Relaxed structures: P4/mmm K2PdCl4(111) on Fd-3m Si(100)

2 cells of K2PdCl4(111) on 8 of Si(100), with [01-1] along [011]; the film is strained by −1.8% and −4.9% in the plane and +3.0% along its normal. The learned potential PET-MAD placed the film on the substrate, for up to three pairs of terminations. DFT then relaxed up to 6 Å on each side of the interface, with the rest of the substrate held and the rest of the film rigid, and the same atoms of each slab alone.

The interface (48 Cl, 16 H, 24 K, 12 Pd and 136 Si atoms), relaxed in r2SCAN+rVV10:
236
Lattice="-7.6806 0 0 -3.8403 -15.3612 0 0 0 57.6" pbc="T T F"
H -9.598 -13.702 6.908
H -5.758 -13.702 6.908
H -9.598 -9.861 6.908
H -5.758 -9.861 6.908
H -5.758 -6.021 6.908
H -1.918 -6.021 6.908
H -5.758 -2.181 6.908
H -1.918 -2.181 6.908
H -9.606 -11.671 8.058
H -5.766 -11.671 8.058
H -9.606 -7.83 8.058
H -5.766 -7.83 8.058
H -5.766 -3.99 8.058
H -1.926 -3.99 8.058
H -5.766 -0.15 8.058
H -1.926 -0.15 8.058
Si -9.601 -13.138 8.282
Si -5.761 -13.138 8.282
Si -9.601 -9.298 8.282
Si -5.761 -9.298 8.282
Si -5.761 -5.457 8.282
Si -1.921 -5.457 8.282
Si -5.761 -1.617 8.282
Si -1.921 -1.617 8.282
Si -7.682 -13.466 9.573
Si -3.842 -13.466 9.573
Si -7.682 -9.625 9.573
Si -3.842 -9.625 9.573
Si -7.682 -5.785 9.573
Si -3.842 -5.785 9.573
Si -7.682 -1.945 9.573
Si -3.842 -1.945 9.573
Si -7.68 -11.543 10.93
Si -3.84 -11.543 10.93
Si -7.68 -7.703 10.93
Si -3.84 -7.703 10.93
Si -7.68 -3.863 10.93
Si -3.84 -3.863 10.93
Si -7.68 -0.022 10.93
Si -3.84 -0.022 10.93
Si -9.601 -15.359 12.286
Si -5.761 -15.359 12.286
Si -9.601 -11.519 12.286
Si -5.761 -11.519 12.286
Si -5.761 -7.679 12.286
Si -1.921 -7.679 12.286
Si -5.761 -3.838 12.286
Si -1.921 -3.838 12.286
Si -9.601 -13.441 13.64
Si -5.76 -13.441 13.64
Si -9.601 -9.601 13.64
Si -5.76 -9.601 13.64
Si -5.76 -5.76 13.64
Si -1.92 -5.76 13.64
Si -5.76 -1.92 13.64
Si -1.92 -1.92 13.64
Si -7.681 -13.441 14.998
Si -3.84 -13.441 14.998
Si -7.681 -9.601 14.998
Si -3.84 -9.601 14.998
Si -7.681 -5.76 14.998
Si -3.84 -5.76 14.998
Si -7.681 -1.92 14.998
Si -3.84 -1.92 14.998
Si -7.681 -11.521 16.356
Si -3.84 -11.521 16.356
Si -7.681 -7.681 16.356
Si -3.84 -7.681 16.356
Si -7.681 -3.84 16.356
Si -3.84 -3.84 16.356
Si -3.84 0 16.356
Si 0 0 16.356
Si -9.601 -11.521 17.714
Si -5.76 -11.521 17.714
Si -5.76 -7.681 17.714
Si -1.92 -7.681 17.714
Si -5.76 -3.84 17.714
Si -1.92 -3.84 17.714
Si -5.76 0 17.714
Si -1.92 0 17.714
Si -9.601 -13.441 19.071
Si -5.76 -13.441 19.071
Si -9.601 -9.601 19.071
Si -5.76 -9.601 19.071
Si -5.76 -5.76 19.071
Si -1.92 -5.76 19.071
Si -5.76 -1.92 19.071
Si -1.92 -1.92 19.071
Si -7.681 -13.441 20.429
Si -3.84 -13.441 20.429
Si -7.681 -9.601 20.429
Si -3.84 -9.601 20.429
Si -7.681 -5.76 20.429
Si -3.84 -5.76 20.429
Si -7.681 -1.92 20.429
Si -3.84 -1.92 20.429
Si -7.681 -11.521 21.787
Si -3.84 -11.521 21.787
Si -7.681 -7.681 21.787
Si -3.84 -7.681 21.787
Si -7.681 -3.84 21.787
Si -3.84 -3.84 21.787
Si -3.84 0 21.787
Si 0 0 21.787
Si -9.601 -11.521 23.145
Si -5.76 -11.521 23.145
Si -5.76 -7.681 23.145
Si -1.92 -7.681 23.145
Si -5.76 -3.84 23.145
Si -1.92 -3.84 23.145
Si -5.76 0 23.145
Si -1.92 0 23.145
Si -9.601 -13.441 24.502
Si -5.76 -13.441 24.502
Si -9.601 -9.601 24.502
Si -5.76 -9.601 24.502
Si -5.76 -5.76 24.502
Si -1.92 -5.76 24.502
Si -5.76 -1.92 24.502
Si -1.92 -1.92 24.502
Si -3.839 -13.411 25.809
Si -7.697 -1.952 25.827
Si -7.68 -13.465 25.906
Si -7.685 -9.657 25.859
Si -3.823 -9.507 25.866
Si -7.685 -5.831 25.863
Si -3.834 -5.689 25.894
Si -3.846 -1.901 25.91
Si -3.879 -15.35 27.102
Si -3.818 -11.467 27.127
Si -7.668 -7.779 27.234
Si -7.748 -3.892 27.168
Si -7.689 -11.547 27.272
Si -3.756 -7.579 27.281
Si -3.855 -3.791 27.329
Si -3.831 0.001 27.326
Si -9.71 -15.357 28.545
Si -5.697 -11.454 28.528
Si -9.653 -11.476 28.591
Si -5.718 -7.685 28.567
Si -5.887 -3.803 28.568
Si -1.879 -3.601 28.627
Si -1.831 -0.007 28.612
Si -9.52 -7.67 28.707
Si -10.364 -13.425 29.702
Si -5.091 -13.375 29.693
Si -6.428 -5.767 29.72
Si -6.59 -1.876 29.75
Si -5.312 -9.593 29.891
Si -9.97 -9.615 29.97
Si -1.284 -1.78 30.049
Si -8.827 -5.895 30.189
Pd -2.08 -3.905 30.903
Cl -6.984 -9.576 31.263
Pd -3.816 -10.057 31.544
Cl -5.288 -5.624 31.518
Cl -9.767 -13.627 31.715
Cl -5.769 -13.289 31.717
Cl -5.61 -1.891 31.682
Cl -8.687 -6.891 32.144
K -2.773 -0.708 32.92
K -8.474 -11.372 33.243
K -7.251 -4.069 33.23
K -3.76 -7.392 33.376
Cl -2.611 -3.848 33.416
Cl -3.889 -10.563 33.931
Cl -8.444 -14.291 34.692
Cl -6.502 -6.713 34.796
Cl -5.539 -15.077 36.026
Pd -6.986 -13.209 36.211
Cl -6.475 -3.608 36.173
K -10.821 -13.128 36.277
Cl -8.371 -11.289 36.267
Pd -5.097 -5.542 36.289
K -5.894 -9.379 36.371
Cl -3.625 -7.381 36.364
K -8.864 -5.508 36.397
K -4.054 -1.653 36.426
Cl -5.574 -12.105 37.759
Cl -3.654 -4.424 37.759
Cl -8.33 -8.12 37.97
Cl -6.41 -0.44 37.97
Pd -8.863 -14.714 39.469
K -5.024 -14.712 39.468
Cl -10.269 -12.881 39.474
K -7.906 -10.874 39.471
Cl -5.54 -8.868 39.468
Pd -6.943 -7.033 39.469
K -3.104 -7.031 39.468
Cl -8.349 -5.2 39.474
K -5.986 -3.193 39.471
Cl -3.62 -1.188 39.468
Cl -7.476 -13.626 40.97
Cl -5.556 -5.946 40.97
Cl -2.55 -9.642 41.181
Cl -0.63 -1.961 41.181
Cl -4.489 -14.402 42.685
K -9.807 -12.395 42.682
Cl -7.441 -10.389 42.68
Pd -8.844 -8.554 42.68
K -5.006 -8.552 42.679
Cl -2.569 -6.721 42.685
K -7.887 -4.714 42.682
Cl -5.521 -2.709 42.68
Pd -6.924 -0.874 42.68
K -3.086 -0.872 42.679
Cl -9.377 -15.147 44.181
Cl -7.457 -7.467 44.181
Cl -4.452 -11.163 44.392
Cl -2.532 -3.482 44.392
K -4.017 -13.898 45.904
Cl -9.339 -11.918 45.886
K -6.887 -10.086 45.896
Pd -3.053 -10.069 45.877
Cl -4.45 -8.225 45.877
K -2.097 -6.218 45.904
Cl -7.419 -4.237 45.886
K -4.967 -2.406 45.896
Pd -1.133 -2.388 45.877
Cl -2.53 -0.544 45.877
Cl -9.346 -8.97 47.369
Cl -7.426 -1.289 47.369
Cl -6.325 -12.717 47.716
Cl -4.405 -5.037 47.716
Pd -4.882 -11.577 49.144
K -8.843 -11.53 49.053
Cl -6.309 -9.753 49.107
K -3.966 -7.822 49.075
Pd -2.962 -3.896 49.144
K -6.923 -3.849 49.053
Cl -4.389 -2.072 49.107
K -2.046 -0.141 49.075
Cl -3.509 -13.453 49.187
Cl -1.588 -5.772 49.187
Cl -3.513 -10.466 50.638
Cl -1.593 -2.785 50.638

The strained slab of P4/mmm K2PdCl4(111) alone (48 Cl, 24 K and 12 Pd atoms), relaxed in r2SCAN+rVV10:
84
Lattice="-7.6806 0 0 -3.8403 -15.3612 0 0 0 33.6" pbc="T T F"
Cl -6.551 -12.835 7.257
Cl -4.63 -5.158 7.257
Pd -5.184 -11.728 8.746
Cl -6.561 -9.861 8.719
Pd -3.263 -4.048 8.744
Cl -4.639 -2.18 8.712
Cl -3.764 -13.557 8.796
K -8.919 -11.779 8.808
K -4.203 -7.803 8.776
Cl -1.844 -5.877 8.798
K -6.997 -4.098 8.807
K -2.284 -0.12 8.774
Cl -3.747 -10.59 10.181
Cl -1.827 -2.908 10.178
Cl -8.413 -14.341 10.513
Cl -6.492 -6.659 10.512
Cl -5.636 -15.091 12.002
K -10.883 -13.223 11.958
Pd -7.025 -13.244 11.999
Cl -8.421 -11.4 11.986
K -6.063 -9.418 11.955
Cl -3.716 -7.41 12.003
Pd -5.104 -5.563 11.999
K -8.963 -5.542 11.957
Cl -6.5 -3.718 11.984
K -4.141 -1.737 11.956
Cl -5.626 -12.146 13.478
Cl -3.705 -4.466 13.478
Cl -8.381 -8.162 13.689
Cl -6.461 -0.481 13.689
Pd -8.914 -14.755 15.188
K -5.076 -14.753 15.187
Cl -10.32 -12.922 15.193
K -7.957 -10.915 15.19
Cl -5.591 -8.909 15.188
Pd -6.994 -7.074 15.188
K -3.156 -7.073 15.187
Cl -8.4 -5.242 15.193
K -6.037 -3.234 15.19
Cl -3.671 -1.229 15.188
Cl -7.527 -13.667 16.689
Cl -5.607 -5.987 16.689
Cl -2.602 -9.683 16.9
Cl -0.682 -2.002 16.9
Cl -4.541 -14.443 18.404
K -9.858 -12.436 18.401
Cl -7.492 -10.431 18.399
Pd -8.896 -8.595 18.4
K -5.057 -8.594 18.398
Cl -2.62 -6.763 18.404
K -7.938 -4.755 18.401
Cl -5.572 -2.75 18.399
Pd -6.975 -0.915 18.4
K -3.137 -0.913 18.398
Cl -9.428 -15.188 19.9
Cl -7.508 -7.508 19.9
Cl -4.503 -11.204 20.111
Cl -2.583 -3.523 20.111
K -4.068 -13.94 21.623
Cl -9.39 -11.959 21.606
K -6.939 -10.128 21.615
Pd -3.104 -10.11 21.597
Cl -4.501 -8.266 21.596
K -2.148 -6.259 21.623
Cl -7.47 -4.278 21.606
K -5.018 -2.447 21.615
Pd -1.184 -2.429 21.597
Cl -2.581 -0.586 21.596
Cl -9.397 -9.011 23.088
Cl -7.477 -1.331 23.088
Cl -6.376 -12.758 23.435
Cl -4.456 -5.078 23.435
K -8.894 -11.571 24.773
Cl -6.361 -9.794 24.826
K -4.017 -7.863 24.795
K -6.974 -3.89 24.773
Cl -4.44 -2.113 24.826
K -2.097 -0.183 24.795
Cl -3.56 -13.494 24.906
Pd -4.933 -11.618 24.864
Cl -1.64 -5.813 24.906
Pd -3.013 -3.937 24.864
Cl -3.564 -10.507 26.357
Cl -1.644 -2.826 26.357
